Relaxed structures from a DFT study of Nb on W's site beside an adatom of H in free-standing monolayer 2H-WS2

They can include metastable forms and reference structures, such as a clean host or a free molecule. Learned potentials proposed many of the starting structures, and made any amorphous part.

A slab (HNbS72W35, charge +2, net moment 2 μB), relaxed in r2SCAN+rVV10:
109
Lattice="19.0199 0 0 -9.5099 16.4717 0 0 0 19" pbc="T T F"
S 3.175 1.832 7.308
S 6.343 1.827 7.298
S 9.507 1.831 7.297
S 12.678 1.831 7.305
S 15.843 1.832 7.311
S -0.001 1.879 7.292
S -1.588 4.59 7.303
S 1.592 4.586 7.301
S 4.755 4.579 7.298
S 7.928 4.576 7.295
S 11.093 4.571 7.298
S 14.257 4.577 7.301
S -3.171 7.321 7.296
S -0.002 7.327 7.296
S 3.174 7.327 7.294
S 6.34 7.317 7.297
S 9.506 7.32 7.298
S 12.681 7.32 7.296
S -4.755 10.063 7.296
S -1.581 10.068 7.294
S 1.585 10.064 7.295
S 4.75 10.062 7.299
S 7.926 10.063 7.305
S 11.093 10.057 7.301
S -6.328 12.8 7.304
S -3.165 12.805 7.296
S -0.001 12.812 7.295
S 3.169 12.81 7.302
S 6.326 12.789 7.304
S 9.509 12.803 7.311
S -7.882 15.53 7.292
S -4.742 15.556 7.302
S -1.577 15.555 7.294
S 1.58 15.553 7.299
S 4.73 15.555 7.304
S 7.891 15.536 7.357
Nb 0.059 0.033 8.883
W 9.511 0.001 8.861
W 12.66 0 8.871
W 15.782 0.012 8.88
W 7.922 2.749 8.86
W 11.089 2.741 8.863
W -1.594 2.769 8.871
W 1.593 2.759 8.869
W 4.765 2.75 8.862
W 14.264 2.752 8.87
W 0.006 5.504 8.862
W 3.171 5.505 8.86
W 6.343 5.485 8.86
W 9.512 5.491 8.86
W 12.672 5.494 8.861
W 15.843 5.494 8.863
W -4.751 8.237 8.859
W -1.589 8.242 8.858
W 1.586 8.234 8.859
W 4.757 8.236 8.861
W 7.919 8.231 8.863
W 11.095 8.225 8.861
W -3.165 10.973 8.858
W 0.004 10.983 8.858
W 3.163 10.978 8.862
W 6.331 10.963 8.87
W 9.516 10.976 8.87
W 12.68 10.972 8.863
W -7.908 13.705 8.871
W -4.739 13.723 8.862
W -1.586 13.727 8.859
W 1.58 13.721 8.862
W 4.75 13.722 8.87
W 7.903 13.66 8.88
W -6.324 16.47 8.869
W -3.156 16.464 8.861
S 3.183 1.837 10.425
S 6.346 1.827 10.423
S 9.504 1.831 10.425
S 12.67 1.836 10.43
S 15.84 1.849 10.437
S -1.587 4.599 10.426
S 1.594 4.594 10.425
S 4.756 4.581 10.423
S 7.928 4.576 10.424
S 11.091 4.574 10.425
S 14.255 4.586 10.427
S -3.171 7.325 10.423
S -0.002 7.331 10.423
S 3.172 7.328 10.425
S 6.339 7.314 10.425
S 9.508 7.317 10.425
S 12.682 7.321 10.424
S -4.751 10.062 10.423
S -1.58 10.068 10.422
S 1.582 10.063 10.424
S 4.743 10.056 10.429
S 7.926 10.053 10.43
S 11.1 10.051 10.427
S -6.32 12.796 10.427
S -3.162 12.803 10.423
S -0.004 12.809 10.424
S 3.161 12.805 10.428
S 6.312 12.778 10.443
S 9.522 12.791 10.437
S 4.713 15.548 10.443
S 7.889 15.535 10.367
S -4.733 15.554 10.425
S -1.577 15.554 10.425
S 1.571 15.55 10.429
S 0.004 1.899 10.456
S -7.862 15.524 10.456
H 7.718 15.435 11.708

A slab (HNbS72W35, charge +2, net moment 2 μB), relaxed in r2SCAN+rVV10:
109
Lattice="19.0199 0 0 -9.5099 16.4717 0 0 0 19" pbc="T T F"
S 6.346 1.831 7.739
S 9.515 1.826 7.741
S -1.593 4.585 7.75
S 1.592 4.593 7.741
S 4.757 4.573 7.739
S 7.925 4.575 7.737
S 11.099 4.571 7.741
S -3.168 7.322 7.738
S 0 7.323 7.737
S 3.171 7.329 7.736
S 6.344 7.321 7.737
S 9.509 7.315 7.738
S 12.678 7.318 7.738
S -4.754 10.06 7.737
S -1.584 10.069 7.735
S 1.591 10.07 7.737
S 4.755 10.064 7.745
S 7.919 10.065 7.748
S 11.096 10.064 7.744
S -3.163 12.809 7.739
S 0.006 12.81 7.74
S -4.741 15.548 7.743
S -1.579 15.557 7.739
S 1.593 15.558 7.749
S 3.163 1.831 7.755
S 12.682 1.828 7.758
S 15.85 1.809 7.787
S -0.003 1.865 7.753
S 14.264 4.564 7.75
S -6.343 12.806 7.754
S 3.174 12.815 7.753
S 6.339 12.805 7.771
S 9.497 12.808 7.774
S -7.9 15.542 7.758
S 7.882 15.53 7.802
S 4.756 15.56 7.785
Nb 0 0.014 9.349
W 6.346 0.002 9.302
W 12.666 0.006 9.329
W 4.758 2.74 9.303
W 7.931 2.747 9.301
W 11.088 2.746 9.311
W 14.259 2.744 9.328
W -1.58 2.77 9.327
W 1.588 2.781 9.316
W 0.002 5.497 9.305
W 3.18 5.504 9.301
W 6.337 5.492 9.299
W 9.512 5.484 9.301
W 12.68 5.493 9.305
W 15.841 5.5 9.308
W -4.752 8.231 9.3
W -1.582 8.243 9.299
W 1.582 8.242 9.3
W 4.758 8.23 9.303
W 7.927 8.232 9.304
W 11.09 8.23 9.302
W -6.33 10.974 9.306
W -3.171 10.979 9.3
W 0.004 10.977 9.3
W 3.17 10.98 9.309
W 6.33 10.967 9.321
W 9.51 10.962 9.315
W -4.744 13.716 9.306
W -1.577 13.727 9.302
W 1.58 13.725 9.311
W 4.75 13.711 9.334
W 11.097 13.715 9.326
W -6.308 16.464 9.314
W 0.003 16.468 9.306
W 7.911 13.691 9.356
W 6.321 16.466 9.364
S 3.175 1.838 10.866
S 6.348 1.832 10.864
S 9.505 1.828 10.87
S 12.664 1.84 10.888
S 0.012 1.9 10.907
S 15.851 1.872 10.895
S -1.589 4.607 10.876
S 1.597 4.607 10.871
S 4.759 4.576 10.862
S 7.923 4.577 10.863
S 11.094 4.579 10.869
S 14.258 4.587 10.876
S -3.167 7.331 10.866
S 0 7.329 10.864
S 3.169 7.328 10.864
S 6.343 7.316 10.866
S 9.51 7.312 10.865
S 12.678 7.322 10.865
S 4.745 10.049 10.875
S 7.923 10.048 10.877
S -4.748 10.057 10.866
S -1.584 10.068 10.863
S 1.584 10.065 10.867
S 11.105 10.052 10.869
S -6.325 12.796 10.872
S -3.158 12.806 10.865
S -0.003 12.804 10.868
S 3.153 12.798 10.882
S 6.319 12.774 10.904
S 9.526 12.768 10.891
S -7.859 15.537 10.901
S -4.729 15.547 10.87
S 4.688 15.526 10.909
S -1.583 15.555 10.866
S 1.568 15.552 10.88
S 8.031 15.444 11.041
H 6.731 15.997 11.265

A slab (HNbS72W35, charge +2), relaxed in r2SCAN+rVV10:
109
Lattice="19.0199 0 0 -9.5099 16.4717 0 0 0 19" pbc="T T F"
S 3.173 1.836 7.309
S 6.348 1.827 7.298
S 9.505 1.828 7.298
S 12.677 1.834 7.306
S 15.849 1.831 7.312
S -0.002 1.875 7.292
S -1.59 4.596 7.301
S 1.596 4.587 7.301
S 4.752 4.574 7.299
S 7.926 4.58 7.295
S 11.097 4.571 7.298
S 14.255 4.574 7.3
S -3.168 7.321 7.297
S -0.004 7.324 7.295
S 3.172 7.331 7.293
S 6.344 7.316 7.297
S 9.504 7.316 7.297
S 12.678 7.324 7.296
S -4.757 10.061 7.296
S -1.583 10.071 7.294
S 1.589 10.064 7.295
S 4.749 10.059 7.298
S 7.924 10.065 7.303
S 11.097 10.058 7.302
S -6.333 12.806 7.306
S -3.161 12.805 7.296
S -0.003 12.808 7.296
S 3.168 12.812 7.301
S 6.332 12.789 7.303
S 9.508 12.797 7.309
S -7.878 15.53 7.292
S -4.746 15.551 7.304
S -1.579 15.559 7.296
S 1.584 15.553 7.299
S 4.728 15.55 7.304
S 7.889 15.541 7.355
Nb 0.066 0.018 8.884
W 3.192 0.01 8.871
W 12.664 0.005 8.871
W 15.775 0.009 8.879
W 4.771 2.739 8.863
W 11.081 2.741 8.864
W 14.27 2.746 8.87
W -1.587 2.782 8.869
W 1.58 2.759 8.869
W 7.926 2.757 8.861
W 0.011 5.496 8.862
W 3.176 5.514 8.86
W 6.333 5.484 8.86
W 9.516 5.484 8.86
W 12.676 5.502 8.861
W 15.833 5.493 8.862
W -4.747 8.231 8.86
W 1.578 8.233 8.859
W 4.761 8.228 8.86
W 7.925 8.238 8.863
W 11.085 8.225 8.861
W -1.584 8.25 8.858
W -6.334 10.981 8.864
W -3.176 10.973 8.859
W 0.009 10.975 8.859
W 3.167 10.984 8.862
W 6.325 10.963 8.868
W 9.519 10.967 8.87
W -4.734 13.714 8.863
W -1.582 13.734 8.86
W 1.574 13.72 8.862
W 4.754 13.715 8.87
W 7.912 13.667 8.879
W 11.093 13.705 8.874
W -3.167 16.465 8.862
W 0.006 16.466 8.862
S 3.18 1.842 10.426
S 6.351 1.827 10.425
S 9.502 1.828 10.425
S 12.67 1.839 10.43
S 15.846 1.848 10.434
S -1.589 4.604 10.427
S 1.598 4.595 10.425
S 4.753 4.576 10.422
S 7.925 4.58 10.424
S 11.095 4.574 10.425
S 14.253 4.582 10.428
S -3.167 7.324 10.423
S -0.004 7.327 10.423
S 3.17 7.331 10.425
S 6.343 7.314 10.424
S 9.505 7.314 10.425
S 12.679 7.325 10.424
S -4.754 10.059 10.425
S -1.582 10.071 10.423
S 1.586 10.062 10.424
S 4.742 10.053 10.428
S 7.923 10.056 10.43
S 11.104 10.051 10.427
S -6.325 12.8 10.427
S -3.158 12.802 10.425
S -0.005 12.805 10.424
S 3.161 12.807 10.428
S 6.319 12.777 10.442
S 9.519 12.784 10.44
S -4.737 15.55 10.426
S 1.575 15.549 10.43
S 4.712 15.542 10.443
S 7.888 15.536 10.367
S -1.579 15.557 10.426
S 0.002 1.896 10.454
S -7.858 15.524 10.459
H 7.709 15.451 11.708

A slab (HNbS72W35, charge +1, net moment 1 μB), relaxed in r2SCAN+rVV10:
109
Lattice="19.0199 0 0 -9.5099 16.4717 0 0 0 19" pbc="T T F"
S 3.173 1.833 7.314
S 6.345 1.828 7.304
S 9.507 1.83 7.304
S 12.678 1.832 7.312
S 15.847 1.835 7.317
S 0.001 1.877 7.295
S -1.589 4.592 7.307
S 1.593 4.587 7.307
S 4.754 4.575 7.305
S 7.926 4.577 7.303
S 11.095 4.573 7.305
S 14.258 4.576 7.307
S -3.169 7.322 7.303
S -0.002 7.324 7.302
S 3.172 7.327 7.3
S 6.342 7.317 7.304
S 9.507 7.318 7.304
S 12.679 7.322 7.304
S -4.755 10.062 7.302
S -1.583 10.069 7.3
S 1.587 10.064 7.301
S 4.75 10.06 7.305
S 7.925 10.064 7.311
S 11.097 10.059 7.308
S -6.332 12.804 7.311
S -3.164 12.806 7.302
S -0.002 12.809 7.302
S 3.168 12.811 7.307
S 6.331 12.791 7.308
S 9.512 12.799 7.315
S -7.879 15.532 7.295
S -4.744 15.553 7.308
S -1.58 15.557 7.302
S 1.582 15.554 7.305
S 4.731 15.553 7.307
S 7.891 15.539 7.35
Nb 0.058 0.024 8.888
W 3.191 0.001 8.877
W 12.665 0 8.876
W 15.783 0.012 8.883
W 4.765 2.743 8.87
W 7.925 2.75 8.868
W 11.087 2.744 8.871
W -1.589 2.773 8.877
W 1.588 2.763 8.875
W 14.265 2.75 8.876
W 0.005 5.499 8.869
W 3.175 5.506 8.868
W 6.339 5.487 8.867
W 9.512 5.488 8.868
W 12.676 5.496 8.869
W 15.841 5.496 8.87
W -4.751 8.234 8.867
W -1.585 8.244 8.866
W 1.583 8.236 8.866
W 4.757 8.231 8.868
W 7.924 8.233 8.87
W 11.092 8.228 8.869
W -6.334 10.975 8.87
W -3.17 10.976 8.866
W 0.003 10.978 8.865
W 3.166 10.979 8.869
W 6.328 10.966 8.875
W 9.516 10.97 8.877
W -4.739 13.718 8.87
W -1.583 13.728 8.866
W 1.578 13.722 8.869
W 4.75 13.719 8.875
W 7.912 13.666 8.883
W 11.102 13.709 8.879
W -3.162 16.468 8.868
W 0.001 16.469 8.868
S 3.18 1.838 10.434
S 6.347 1.828 10.433
S 9.504 1.829 10.433
S 12.671 1.836 10.437
S 15.845 1.849 10.441
S -1.588 4.601 10.436
S 1.595 4.595 10.434
S 4.755 4.577 10.431
S 7.925 4.577 10.432
S 11.094 4.575 10.433
S 14.257 4.584 10.435
S -3.168 7.325 10.431
S -0.002 7.328 10.431
S 3.17 7.328 10.433
S 6.341 7.315 10.432
S 9.508 7.315 10.433
S 12.681 7.323 10.432
S -4.751 10.061 10.433
S -1.582 10.069 10.43
S 1.584 10.063 10.431
S 4.744 10.054 10.435
S 7.924 10.056 10.437
S 11.103 10.053 10.435
S -6.323 12.799 10.435
S -3.16 12.804 10.433
S -0.004 12.807 10.431
S 3.161 12.806 10.434
S 6.318 12.781 10.447
S 9.522 12.789 10.445
S 4.716 15.546 10.448
S 7.89 15.536 10.367
S -4.735 15.551 10.434
S -1.58 15.555 10.433
S 1.573 15.551 10.436
S 0.004 1.896 10.463
S -7.861 15.526 10.466
H 7.698 15.434 11.705

A slab (HNbS72W35, charge +1, net moment 1 μB), relaxed in r2SCAN+rVV10:
109
Lattice="19.0199 0 0 -9.5099 16.4717 0 0 0 19" pbc="T T F"
S 9.508 1.828 7.746
S 12.682 1.832 7.749
S 7.927 4.577 7.747
S 11.099 4.573 7.746
S 14.263 4.572 7.749
S -3.168 7.322 7.746
S -0.002 7.322 7.748
S 3.172 7.325 7.746
S 6.344 7.318 7.747
S 9.509 7.318 7.747
S 12.68 7.323 7.746
S -1.587 10.071 7.746
S 1.585 10.065 7.745
S 4.752 10.061 7.746
S -0.006 12.81 7.746
S 3.168 12.812 7.748
S 1.584 15.553 7.746
S 3.172 1.828 7.778
S 6.343 1.829 7.757
S 15.86 1.823 7.765
S 0.001 1.859 7.765
S -1.586 4.587 7.753
S 1.595 4.58 7.758
S 4.756 4.571 7.755
S -4.756 10.064 7.751
S 7.928 10.067 7.755
S 11.097 10.063 7.757
S -6.344 12.81 7.774
S -3.175 12.814 7.759
S 6.34 12.8 7.758
S 9.512 12.81 7.778
S -7.881 15.531 7.794
S 7.9 15.54 7.765
S -4.756 15.56 7.774
S -1.585 15.558 7.751
S 4.744 15.551 7.753
W 6.351 0 9.324
W 12.672 0.004 9.312
W 4.767 2.747 9.328
W 11.091 2.742 9.309
W 14.271 2.741 9.315
W -1.59 2.774 9.327
W 1.593 2.76 9.334
W 7.93 2.751 9.313
W 0.006 5.496 9.316
W 3.176 5.505 9.316
W 6.341 5.489 9.312
W 9.516 5.486 9.309
W 12.68 5.495 9.309
W 15.842 5.494 9.312
W -4.751 8.232 9.311
W -1.585 8.245 9.31
W 1.582 8.236 9.31
W 4.759 8.233 9.31
W 7.926 8.235 9.312
W 11.092 8.228 9.313
W -6.335 10.971 9.324
W -3.172 10.977 9.315
W 0.003 10.979 9.309
W 3.167 10.983 9.31
W 6.33 10.968 9.316
W 9.514 10.969 9.328
W -4.749 13.722 9.333
W -1.583 13.73 9.315
W 1.577 13.721 9.31
W 4.752 13.717 9.316
W 7.915 13.711 9.334
W 0.005 16.469 9.311
W 6.312 16.46 9.327
W 3.196 0.018 9.356
W 11.092 13.694 9.356
Nb -9.501 16.466 9.352
S 6.357 1.834 10.885
S 9.512 1.829 10.875
S 12.676 1.833 10.875
S 15.846 1.832 10.883
S -0.003 1.91 10.914
S 3.185 1.858 10.904
S -1.592 4.603 10.882
S 1.596 4.6 10.885
S 4.761 4.585 10.881
S 7.93 4.579 10.875
S 11.099 4.573 10.872
S 14.26 4.576 10.875
S -3.168 7.324 10.874
S -0.002 7.328 10.875
S 3.172 7.331 10.876
S 6.343 7.318 10.875
S 9.509 7.313 10.875
S 12.681 7.319 10.875
S 11.1 10.048 10.885
S -4.749 10.053 10.881
S -1.582 10.068 10.876
S 1.585 10.065 10.873
S 4.746 10.058 10.876
S 7.919 10.055 10.881
S -6.32 12.776 10.901
S -3.159 12.804 10.884
S -0.001 12.807 10.876
S 3.162 12.808 10.875
S 6.323 12.789 10.885
S 9.493 12.783 10.904
S 4.727 15.547 10.882
S 7.854 15.519 10.914
S -4.715 15.556 10.901
S -1.571 15.556 10.881
S 1.583 15.552 10.874
S -7.752 15.456 11.026
H -8.987 16.168 11.255

A slab (HNbS72W35), relaxed in r2SCAN+rVV10:
109
Lattice="19.0199 0 0 -9.5099 16.4717 0 0 0 19" pbc="T T F"
S 3.171 1.83 7.323
S 6.341 1.83 7.313
S 9.509 1.831 7.312
S 12.677 1.831 7.317
S 15.845 1.84 7.321
S 0.005 1.879 7.301
S -1.588 4.587 7.317
S 1.591 4.589 7.314
S 4.757 4.575 7.313
S 7.925 4.575 7.312
S 11.093 4.575 7.312
S 14.262 4.578 7.315
S -3.17 7.324 7.311
S 0.001 7.325 7.31
S 3.171 7.323 7.31
S 6.341 7.318 7.312
S 9.509 7.318 7.312
S 12.68 7.32 7.312
S -4.752 10.063 7.311
S -1.584 10.066 7.309
S 1.584 10.065 7.309
S 4.752 10.059 7.311
S 7.925 10.061 7.317
S 11.097 10.061 7.315
S -6.331 12.801 7.317
S -3.166 12.808 7.31
S 0 12.809 7.309
S 3.166 12.808 7.312
S 6.329 12.793 7.311
S 9.517 12.801 7.321
S -7.88 15.535 7.301
S 7.893 15.537 7.346
S -4.74 15.554 7.314
S -1.582 15.554 7.31
S 1.578 15.556 7.311
S 4.734 15.555 7.311
Nb 0.049 0.027 8.891
W 6.351 -0.002 8.876
W 9.508 -0.001 8.874
W 15.793 0.017 8.883
W 4.759 2.747 8.878
W 7.925 2.745 8.875
W 11.091 2.746 8.877
W -1.59 2.762 8.883
W 1.591 2.767 8.883
W 14.26 2.752 8.881
W -3.174 5.5 8.877
W 0.002 5.501 8.877
W 3.175 5.499 8.876
W 6.341 5.49 8.875
W 9.509 5.489 8.875
W 12.677 5.491 8.876
W -4.754 8.236 8.875
W -1.584 8.239 8.874
W 1.585 8.238 8.874
W 4.754 8.233 8.875
W 7.925 8.23 8.877
W 11.095 8.231 8.876
W -6.333 10.972 8.877
W -3.166 10.979 8.874
W 0.001 10.981 8.872
W 3.167 10.976 8.874
W 6.33 10.968 8.879
W 9.514 10.972 8.881
W -7.912 13.712 8.883
W -4.744 13.722 8.877
W -1.582 13.724 8.874
W 1.58 13.725 8.874
W 4.747 13.721 8.876
W 7.912 13.668 8.883
W -6.317 16.465 8.883
W 3.155 16.468 8.879
S 3.177 1.833 10.44
S 6.344 1.83 10.439
S 9.507 1.83 10.438
S 12.671 1.832 10.441
S 15.842 1.85 10.446
S -1.588 4.594 10.441
S 1.593 4.596 10.442
S 4.758 4.578 10.439
S 7.925 4.574 10.438
S 11.092 4.576 10.439
S 14.26 4.584 10.44
S -3.169 7.327 10.439
S 0.001 7.328 10.439
S 3.17 7.325 10.439
S 6.339 7.317 10.439
S 9.51 7.317 10.439
S 12.681 7.32 10.438
S -4.748 10.062 10.439
S -1.582 10.066 10.437
S 1.583 10.066 10.437
S 4.746 10.056 10.44
S 7.923 10.056 10.441
S 11.101 10.056 10.441
S -6.324 12.798 10.441
S -3.162 12.807 10.439
S -0.001 12.808 10.437
S 3.162 12.806 10.437
S 6.317 12.786 10.447
S 9.524 12.793 10.446
S 4.722 15.548 10.447
S 7.888 15.535 10.366
S -4.732 15.552 10.442
S -1.58 15.553 10.439
S 1.573 15.552 10.44
S 0.008 1.896 10.469
S -7.864 15.529 10.469
H 7.679 15.415 11.699

A slab (HNbS72W35), relaxed in r2SCAN+rVV10:
109
Lattice="19.0199 0 0 -9.5099 16.4717 0 0 0 19" pbc="T T F"
S 3.171 1.826 7.784
S 6.341 1.83 7.764
S 9.511 1.83 7.755
S 12.682 1.829 7.756
S 15.855 1.826 7.77
S 0.003 1.861 7.767
S -1.587 4.581 7.762
S 1.591 4.581 7.766
S 4.757 4.573 7.762
S 7.927 4.574 7.755
S 11.097 4.574 7.753
S 14.266 4.573 7.756
S -3.17 7.323 7.754
S 0 7.323 7.755
S 3.171 7.323 7.754
S 6.341 7.319 7.755
S 9.511 7.319 7.755
S 12.68 7.319 7.755
S -4.754 10.065 7.759
S -1.587 10.068 7.755
S 1.583 10.067 7.753
S 4.753 10.063 7.754
S 7.928 10.064 7.762
S 11.095 10.065 7.765
S -6.343 12.807 7.78
S -3.177 12.815 7.767
S -0.003 12.811 7.755
S 3.168 12.81 7.755
S 6.337 12.803 7.766
S 9.514 12.812 7.784
S -7.884 15.532 7.798
S 7.899 15.538 7.767
S -4.753 15.561 7.78
S -1.584 15.556 7.759
S 1.583 15.555 7.754
S 4.748 15.554 7.762
W 6.354 0.002 9.33
W 9.512 -0.001 9.319
W 4.762 2.749 9.334
W 7.93 2.747 9.321
W 11.096 2.745 9.317
W 14.264 2.745 9.323
W -1.591 2.761 9.334
W 1.596 2.762 9.34
W -3.173 5.498 9.319
W 0 5.499 9.323
W 3.175 5.5 9.323
W 6.344 5.491 9.319
W 9.512 5.489 9.317
W 12.68 5.489 9.317
W -4.754 8.234 9.319
W -1.585 8.239 9.317
W 1.585 8.239 9.317
W 4.755 8.235 9.318
W 7.926 8.231 9.319
W 11.096 8.23 9.321
W -3.169 10.979 9.323
W -0.001 10.981 9.317
W 3.167 10.979 9.317
W 6.334 10.971 9.323
W 9.51 10.972 9.334
W 12.685 10.967 9.331
W -4.752 13.724 9.34
W -1.583 13.726 9.323
W 1.582 13.724 9.317
W 4.747 13.721 9.323
W 7.916 13.708 9.34
W 3.162 16.47 9.319
W 6.323 16.468 9.334
Nb -0.001 0 9.353
W 3.196 0.013 9.36
W 11.096 13.697 9.36
S 6.354 1.835 10.891
S 9.515 1.83 10.881
S 12.677 1.83 10.882
S 15.842 1.834 10.891
S -0.001 1.91 10.921
S 3.184 1.855 10.909
S -1.592 4.596 10.888
S 1.592 4.6 10.891
S 4.762 4.586 10.887
S 7.93 4.577 10.882
S 11.096 4.574 10.88
S 14.263 4.578 10.882
S -3.169 7.324 10.882
S 0 7.329 10.882
S 3.171 7.328 10.883
S 6.341 7.32 10.881
S 9.511 7.315 10.882
S 12.682 7.316 10.881
S -4.747 10.055 10.888
S -1.582 10.065 10.882
S 1.583 10.067 10.88
S 4.748 10.061 10.883
S 7.919 10.054 10.887
S 11.097 10.051 10.891
S -6.321 12.775 10.906
S -3.161 12.806 10.891
S 0.001 12.808 10.882
S 3.163 12.806 10.882
S 6.322 12.792 10.891
S 9.495 12.786 10.909
S 7.855 15.517 10.921
S -4.714 15.557 10.906
S -1.572 15.554 10.887
S 1.582 15.554 10.882
S 4.733 15.551 10.888
S -7.759 15.46 11.027
H -8.996 16.177 11.247

A slab (HNbS72W35), relaxed in HSE06:
109
Lattice="18.9535 0 0 -9.4768 16.4142 0 0 0 19" pbc="T T F"
S 3.16 1.82 7.79
S 6.318 1.824 7.771
S 9.477 1.824 7.761
S 12.637 1.824 7.761
S 15.8 1.821 7.775
S 0.003 1.853 7.774
S -1.581 4.565 7.767
S 1.585 4.565 7.772
S 4.74 4.558 7.768
S 7.898 4.559 7.761
S 11.057 4.559 7.759
S 14.216 4.558 7.761
S -3.159 7.298 7.759
S 0 7.297 7.761
S 3.159 7.297 7.761
S 6.319 7.294 7.761
S 9.478 7.294 7.761
S 12.636 7.295 7.761
S -4.738 10.031 7.765
S -1.582 10.034 7.761
S 1.577 10.032 7.759
S 4.736 10.029 7.76
S 7.899 10.03 7.768
S 11.056 10.03 7.771
S -6.323 12.765 7.787
S -3.167 12.771 7.773
S -0.005 12.767 7.761
S 3.156 12.766 7.76
S 6.315 12.759 7.771
S 9.48 12.767 7.79
S -7.859 15.48 7.806
S -4.738 15.507 7.787
S -1.58 15.502 7.765
S 1.577 15.501 7.759
S 4.732 15.501 7.767
S 7.875 15.485 7.773
W 6.331 0.002 9.332
W 9.478 0 9.319
W 12.628 -0.001 9.32
W 4.745 2.741 9.336
W 7.902 2.738 9.322
W 11.057 2.736 9.317
W 14.214 2.736 9.323
W -1.585 2.751 9.335
W 1.591 2.752 9.342
W -3.162 5.479 9.32
W 0 5.48 9.325
W 3.164 5.481 9.325
W 6.321 5.473 9.321
W 9.479 5.47 9.318
W 12.636 5.47 9.318
W -4.738 8.206 9.32
W -1.58 8.21 9.319
W 1.579 8.21 9.318
W 4.738 8.207 9.319
W 7.898 8.203 9.321
W 11.056 8.202 9.322
W -3.159 10.942 9.324
W -0.002 10.944 9.318
W 3.156 10.941 9.318
W 6.312 10.934 9.324
W 9.476 10.935 9.335
W 12.64 10.93 9.332
W -4.737 13.678 9.342
W -1.579 13.679 9.324
W 1.576 13.677 9.318
W 4.731 13.674 9.323
W 7.888 13.66 9.341
W 6.301 16.411 9.333
Nb -0.001 0.001 9.355
W 3.184 0.014 9.363
W 11.055 13.65 9.362
S 3.173 1.85 10.906
S 6.332 1.83 10.888
S 9.481 1.825 10.878
S 12.632 1.824 10.878
S 15.786 1.828 10.886
S -0.002 1.902 10.917
S -1.587 4.58 10.884
S 1.586 4.584 10.888
S 4.745 4.571 10.885
S 7.902 4.562 10.879
S 11.057 4.559 10.876
S 14.213 4.562 10.878
S -3.159 7.299 10.878
S -0.001 7.304 10.879
S 3.159 7.304 10.88
S 6.318 7.295 10.878
S 9.477 7.29 10.878
S 12.637 7.291 10.878
S -4.731 10.02 10.884
S -1.577 10.031 10.879
S 1.577 10.032 10.877
S 4.731 10.027 10.879
S 7.89 10.019 10.884
S 11.058 10.016 10.888
S -6.3 12.732 10.904
S 6.299 12.749 10.887
S 9.46 12.741 10.906
S -3.151 12.762 10.888
S 0.001 12.765 10.879
S 3.151 12.763 10.878
S -4.699 15.504 10.904
S -1.566 15.501 10.884
S 1.576 15.5 10.878
S 4.717 15.498 10.883
S 7.829 15.464 10.916
S -7.732 15.407 11.024
H -8.965 16.124 11.241

A slab (HNbS72W35, charge -1, net moment 1 μB), relaxed in r2SCAN+rVV10:
109
Lattice="19.0199 0 0 -9.5099 16.4717 0 0 0 19" pbc="T T F"
S 15.848 1.852 7.344
S 4.723 15.541 7.338
S 3.164 1.826 7.392
S 6.334 1.829 7.376
S 9.503 1.829 7.364
S 12.673 1.832 7.356
S 0.004 1.853 7.383
S -1.582 4.582 7.377
S 1.587 4.581 7.384
S 4.751 4.575 7.38
S 7.92 4.576 7.372
S 11.091 4.579 7.363
S 14.264 4.586 7.361
S -3.167 7.326 7.369
S 0.003 7.323 7.377
S 3.17 7.324 7.38
S 6.338 7.322 7.38
S 9.507 7.324 7.374
S 12.68 7.324 7.369
S -4.752 10.066 7.373
S -1.582 10.066 7.373
S 1.587 10.065 7.377
S 4.757 10.068 7.385
S 7.923 10.069 7.387
S 11.095 10.067 7.379
S -6.336 12.805 7.385
S -3.168 12.808 7.374
S 0 12.806 7.37
S 3.174 12.806 7.378
S 6.35 12.808 7.401
S 9.505 12.817 7.408
S -7.9 15.537 7.389
S 1.572 15.549 7.359
S 7.904 15.527 7.407
S -4.749 15.552 7.381
S -1.587 15.552 7.369
W 15.797 0.018 8.869
W 4.755 2.744 8.944
W 7.924 2.744 8.932
W 11.091 2.746 8.921
W 14.261 2.752 8.916
W 17.428 2.752 8.94
W -3.173 5.498 8.931
W -0.001 5.499 8.942
W 3.171 5.497 8.944
W 6.339 5.49 8.939
W 9.509 5.49 8.931
W 12.679 5.491 8.927
W -4.752 8.235 8.933
W -1.584 8.238 8.937
W 1.584 8.239 8.942
W 4.754 8.237 8.944
W 7.924 8.234 8.942
W 11.097 8.233 8.936
W -6.331 10.973 8.942
W -3.165 10.978 8.937
W 0.001 10.981 8.937
W 3.167 10.98 8.943
W 9.513 10.972 8.949
W -4.746 13.72 8.943
W -1.581 13.723 8.934
W 1.582 13.726 8.931
W 4.754 13.731 8.94
W -3.162 16.468 8.937
W -0.002 16.469 8.927
W 3.155 16.467 8.915
W 1.586 2.759 8.954
W 6.336 10.976 8.955
W -7.909 13.711 8.961
W 7.926 13.712 8.992
Nb -9.506 16.467 8.993
W -6.321 16.465 8.953
S 3.174 1.831 10.509
S 6.345 1.828 10.499
S 9.512 1.829 10.489
S 12.677 1.83 10.476
S 15.84 1.815 10.474
S -0.004 1.889 10.542
S -1.596 4.585 10.498
S 1.587 4.592 10.509
S 4.757 4.576 10.504
S 7.927 4.573 10.496
S 11.095 4.572 10.488
S 14.262 4.573 10.488
S -3.171 7.321 10.497
S -0.003 7.326 10.504
S 3.169 7.325 10.507
S 6.34 7.317 10.504
S 9.513 7.315 10.498
S 12.682 7.315 10.494
S -4.747 10.059 10.5
S -1.583 10.066 10.5
S 1.582 10.068 10.505
S 4.747 10.062 10.51
S 7.926 10.056 10.512
S 11.104 10.054 10.504
S -6.32 12.794 10.513
S -3.16 12.806 10.501
S 0.002 12.812 10.497
S 3.165 12.817 10.499
S 6.316 12.797 10.525
S 9.527 12.784 10.522
S -7.863 15.529 10.546
S -4.732 15.551 10.507
S -1.577 15.554 10.496
S 1.583 15.558 10.49
S 4.75 15.573 10.478
S 7.987 15.47 10.7
H 8.854 14.916 11.662
